Relaxed point defects in KNbO2 (P63/mmc)

Each is one defect in a periodic cell, named by the atoms that it adds and removes. Nearby atoms may have rearranged, and its site needn't be the most stable one. Unless it was free, the lattice is the bulk crystal's, which may come from another functional.

One interstitial H atom (HK24Nb24O48, charge -1), loosely relaxed in r2SCAN:
97
Lattice="0 -10.4262 0 -9.0294 -5.2131 0 0 0 -12.8795" pbc="T T T"
K -9.021 -10.426 -12.866
K -3.018 -10.426 -12.865
K -7.528 -7.812 -12.865
K -4.511 -7.811 -12.866
K -1.5 -7.826 -12.866
K -1.51 -2.613 -12.866
H -6.022 -13.901 -11.693
O -6.015 -11.95 -10.933
O -1.522 -9.559 -10.939
O -7.532 -9.54 -10.939
O -4.504 -9.538 -10.94
O -6.017 -6.965 -10.94
O -2.996 -6.966 -10.94
O -0.012 -6.944 -10.939
O -7.708 -4.455 -10.933
O -4.331 -4.45 -10.932
O -1.485 -4.347 -10.94
O -0.011 -1.755 -10.94
O -2.995 -1.732 -10.939
Nb -6.015 -3.478 -9.821
Nb -7.526 -11.281 -9.651
Nb -4.504 -11.279 -9.651
Nb -0.012 -8.694 -9.651
Nb -7.533 -6.1 -9.651
Nb -4.498 -6.099 -9.65
Nb -2.987 -3.481 -9.65
Nb -9.027 -8.691 -9.639
Nb -6.016 -8.687 -9.641
Nb -3.007 -8.69 -9.639
Nb -1.499 -6.084 -9.641
Nb -1.505 -0.873 -9.641
O -6.017 -12.21 -8.403
O -6.017 -6.954 -8.356
O -0.002 -6.949 -8.355
O -7.483 -4.323 -8.403
O -4.551 -4.323 -8.402
O -3.006 -1.737 -8.355
O -7.523 -9.557 -8.345
O -4.512 -9.555 -8.343
O -1.505 -9.557 -8.345
O -3.005 -6.955 -8.343
O -1.499 -4.345 -8.343
O -0.001 -1.741 -8.343
K -7.517 -13.036 -6.47
K -6.019 -10.443 -6.46
K -9.014 -5.204 -6.46
K -6.019 -5.205 -6.469
K -3.024 -5.204 -6.46
K -4.521 -2.61 -6.469
K -3.007 -10.427 -6.442
K -7.522 -7.821 -6.442
K -4.517 -7.82 -6.442
K -1.504 -7.817 -6.441
K -0.002 -5.215 -6.441
K -1.505 -2.603 -6.441
O -6.02 -13.9 -4.522
O -7.523 -11.295 -4.52
O -4.517 -11.294 -4.52
O -1.504 -11.292 -4.519
O -6.021 -8.689 -4.519
O -3.01 -8.687 -4.516
O 0.001 -8.689 -4.521
O -7.526 -6.079 -4.52
O -4.516 -6.079 -4.52
O -1.508 -6.079 -4.518
O -3.012 -3.475 -4.521
O -0.001 -3.474 -4.516
Nb -7.526 -14.766 -3.23
Nb -6.023 -12.163 -3.23
Nb -3.014 -12.162 -3.232
Nb -7.527 -9.553 -3.229
Nb -4.518 -9.552 -3.229
Nb -1.509 -9.555 -3.229
Nb -6.023 -6.946 -3.232
Nb -3.012 -6.948 -3.229
Nb -0.002 -6.949 -3.232
Nb -4.519 -4.34 -3.231
Nb -1.507 -4.342 -3.229
Nb -0.005 -1.735 -3.229
O -6.021 -13.9 -1.95
O -7.525 -11.287 -1.947
O -4.516 -11.286 -1.948
O -1.513 -11.298 -1.94
O -6.021 -8.679 -1.94
O -3.01 -8.687 -1.934
O -0.007 -8.691 -1.947
O -7.532 -6.084 -1.948
O -4.51 -6.083 -1.948
O -1.499 -6.084 -1.94
O -3.005 -3.478 -1.947
O -0.001 -3.474 -1.934
K -7.57 -13.006 -0.005
K -4.47 -13.004 -0.006
K -6.02 -10.405 -0.014
K -6.022 -5.266 -0.007
K -2.993 -5.222 -0.015
K -0.019 -0.01 -0.014

One interstitial H atom (HK24Nb24O48, atomic moments summing to 1 μB), loosely relaxed in r2SCAN:
97
Lattice="0 -10.4262 0 -9.0294 -5.2131 0 0 0 -12.8795" pbc="T T T"
K -7.524 -7.813 -12.877
K -4.527 -7.798 -12.877
K -6.013 -5.196 -12.877
O -7.522 -14.757 -10.959
O -9.025 -12.151 -10.958
O -6.013 -12.15 -10.958
O -3.005 -12.15 -10.958
O -7.52 -9.546 -10.958
O -4.511 -9.543 -10.958
O -1.499 -9.544 -10.959
O -9.026 -6.936 -10.959
O -6.019 -6.935 -10.956
O -3.006 -6.937 -10.958
O -4.508 -4.329 -10.958
O -1.5 -4.333 -10.958
Nb -9.023 -13.89 -9.668
Nb -6.013 -13.889 -9.669
Nb -7.518 -11.284 -9.669
Nb -4.508 -11.283 -9.669
Nb -1.498 -11.282 -9.669
Nb -9.023 -8.677 -9.669
Nb -6.014 -8.677 -9.669
Nb -3.003 -8.676 -9.668
Nb -7.521 -6.068 -9.669
Nb -4.509 -6.069 -9.669
Nb -1.498 -6.07 -9.669
Nb -3.003 -3.463 -9.669
O -7.522 -14.757 -8.379
O -9.026 -12.151 -8.379
O -6.013 -12.149 -8.38
O -3.005 -12.149 -8.379
O -7.521 -9.546 -8.379
O -4.511 -9.543 -8.379
O -1.5 -9.544 -8.378
O -9.026 -6.935 -8.379
O -6.019 -6.935 -8.382
O -3.006 -6.937 -8.379
O -4.508 -4.329 -8.379
O -1.5 -4.333 -8.379
K -7.516 -13.017 -6.456
K -7.524 -7.813 -6.459
K -4.528 -7.797 -6.459
K -6.013 -5.195 -6.46
K -1.502 -2.6 -6.456
K -9.026 -15.627 -6.431
K -4.507 -13.017 -6.448
K -9.027 -10.419 -6.447
K -6.014 -10.414 -6.447
K -3.007 -10.41 -6.447
K -1.504 -7.809 -6.447
K -3.006 -5.202 -6.447
O -9.005 -13.854 -4.532
O -6.005 -13.886 -4.519
O -7.519 -11.284 -4.519
O -4.513 -11.277 -4.517
O -9.021 -8.682 -4.519
O -6.026 -8.675 -4.521
O -3.063 -8.64 -4.545
O -7.474 -6.094 -4.533
O -4.514 -6.057 -4.521
O -1.505 -6.067 -4.518
O -3.002 -3.459 -4.519
O -1.519 -0.887 -4.532
Nb -6.012 -12.143 -3.229
Nb -3.01 -12.145 -3.229
H -0.008 -10.404 -3.231
Nb -7.525 -9.553 -3.229
Nb -4.534 -9.532 -3.229
Nb -1.623 -9.471 -3.23
Nb -9.004 -6.984 -3.229
Nb -6.005 -6.941 -3.229
Nb -3.026 -6.919 -3.229
Nb -0.001 -6.933 -3.23
Nb -7.466 -4.322 -3.23
Nb -4.503 -4.319 -3.229
Nb -1.503 -4.333 -3.229
O -9.006 -13.855 -1.927
O -6.005 -13.886 -1.939
O -7.519 -11.284 -1.939
O -4.513 -11.277 -1.941
O -9.021 -8.682 -1.94
O -6.026 -8.676 -1.937
O -3.063 -8.64 -1.913
O -7.475 -6.093 -1.926
O -4.514 -6.057 -1.937
O -1.505 -6.067 -1.94
O -3.002 -3.459 -1.94
O -1.518 -0.887 -1.927
K -9.026 -15.627 -0.026
K -7.517 -13.017 -0.002
K -4.507 -13.018 -0.009
K -9.027 -10.42 -0.009
K -6.014 -10.414 -0.01
K -3.006 -10.411 -0.01
K -1.504 -7.809 -0.01
K -3.006 -5.203 -0.01
K -1.502 -2.601 -0.002
